Relaxed structures from a DFT study of the aqueous equilibrium [Si(OH)4] + C6H6O3 ⇌ [Si(C6H5O3)(OH)3] + H2O; ligand, in any protonation state: maltolate

They can include metastable forms and fragments. Learned potentials proposed many of the starting structures.

A dissolved species (6 C, 8 H, 6 O and 1 Si atoms, singlet), relaxed in B3LYP-D4 in a continuum of water:
21
pbc="F F F"
Si -0.014 1.701 1.75
C 1.629 -2.246 0.099
C 0.628 -1.416 -0.619
O 0.216 -1.954 -1.794
C -0.687 -1.34 -2.57
C -1.248 -0.151 -2.236
C -0.873 0.49 -1.005
O -1.336 1.584 -0.591
C 0.114 -0.216 -0.21
O 0.519 0.341 0.954
H 2.521 -2.392 -0.531
H 1.925 -1.767 1.039
H 1.207 -3.241 0.317
H -0.904 -1.906 -3.476
H -1.982 0.314 -2.896
O 0.879 1.75 3.117
O -1.577 1.568 2.217
O 0.418 3.098 1.022
H 0.003 3.24 0.156
H 0.778 1.041 3.768
H -2.215 1.502 1.488

A dissolved species (6 C, 8 H, 6 O and 1 Si atoms, singlet), relaxed in B3LYP-D4 in a continuum of water:
21
pbc="F F F"
Si 1.575 -1.534 0.942
C 0.779 2.426 -0.745
C -0.312 1.419 -0.694
O -1.531 1.927 -0.99
C -2.627 1.153 -0.993
C -2.583 -0.169 -0.706
C -1.328 -0.803 -0.382
O -1.216 -2.021 -0.103
C -0.177 0.089 -0.399
O 1.061 -0.412 -0.152
H 0.533 3.279 -0.092
H 0.888 2.812 -1.772
H 1.729 1.985 -0.425
H -3.526 1.714 -1.25
H -3.499 -0.761 -0.72
O 0.838 -1.111 2.337
O 3.2 -1.447 1.012
O 1.292 -3.065 0.461
H 0.93 -1.681 3.116
H 3.611 -0.657 1.393
H 0.363 -3.142 0.162

A dissolved species (6 C, 8 H, 6 O and 1 Si atoms, singlet), relaxed in B3LYP-D4 in a continuum of water:
21
pbc="F F F"
Si -1.477 1.865 0.147
C 2.448 0.525 0.306
C 1.422 -0.533 0.125
O 1.937 -1.721 -0.266
C 1.153 -2.791 -0.46
C -0.189 -2.747 -0.287
C -0.833 -1.519 0.109
O -2.079 -1.417 0.255
C 0.073 -0.4 0.328
O -0.414 0.781 0.795
H 3.151 0.234 1.105
H 3.028 0.647 -0.622
H 1.98 1.48 0.569
H 1.722 -3.669 -0.768
H -0.792 -3.639 -0.46
O -0.812 2.791 -1.022
O -1.778 2.83 1.423
O -2.757 1.055 -0.443
H -0.809 2.465 -1.935
H -2.243 3.668 1.283
H -2.731 0.094 -0.181

A dissolved species with 12 outer waters (6 C, 32 H, 18 O and 1 Si atoms, singlet), relaxed in B3LYP-D4 in a continuum of water:
57
pbc="F F F"
Si 0.697 -0.053 0.85
C 3.955 -1.493 -1.574
C 2.682 -1.121 -2.242
O 2.784 -1.019 -3.589
C 1.727 -0.696 -4.348
C 0.504 -0.443 -3.823
C 0.308 -0.509 -2.397
O -0.773 -0.255 -1.816
C 1.478 -0.898 -1.631
O 1.362 -1.054 -0.289
H 4.746 -0.777 -1.851
H 3.832 -1.494 -0.486
H 4.278 -2.494 -1.903
H 1.977 -0.66 -5.408
H -0.328 -0.177 -4.476
O 1.579 -0.458 2.161
O -0.861 -0.397 1.2
O 0.923 1.491 0.407
H 0.151 2.057 0.061
H 1.268 -0.125 3.052
H -1.61 0.061 0.71
O -3.389 0.056 -2.367
H -2.412 -0.103 -2.334
H -3.784 -0.818 -2.506
O 0.648 0.344 4.529
H 0.798 1.284 4.712
H -0.327 0.259 4.386
O -1.963 -0.097 3.738
H -2.163 -1.016 4.041
H -1.564 -0.225 2.848
O 2.031 2.691 -3.558
H 2.455 2.502 -2.682
H 2.403 3.541 -3.837
O 1.618 -3.236 2.555
H 1.776 -3.422 3.493
H 1.719 -2.262 2.471
O -0.677 2.879 -3.181
H -0.955 3.712 -3.59
H 0.301 2.831 -3.335
O -2.328 -2.763 4.342
H -1.923 -3.009 3.47
H -3.245 -3.075 4.292
O -2.883 0.94 0.194
H -3.537 0.927 0.934
H -3.3 0.579 -0.621
O -4.276 0.921 2.557
H -3.521 0.548 3.072
H -4.992 0.274 2.655
O 3.129 2.103 -1.126
H 3.573 2.864 -0.723
H 2.361 1.914 -0.536
O -1.108 -3.175 1.931
H -1.142 -2.257 1.593
H -0.159 -3.301 2.164
O -1.06 2.902 -0.469
H -1.813 2.3 -0.266
H -0.97 2.902 -1.455
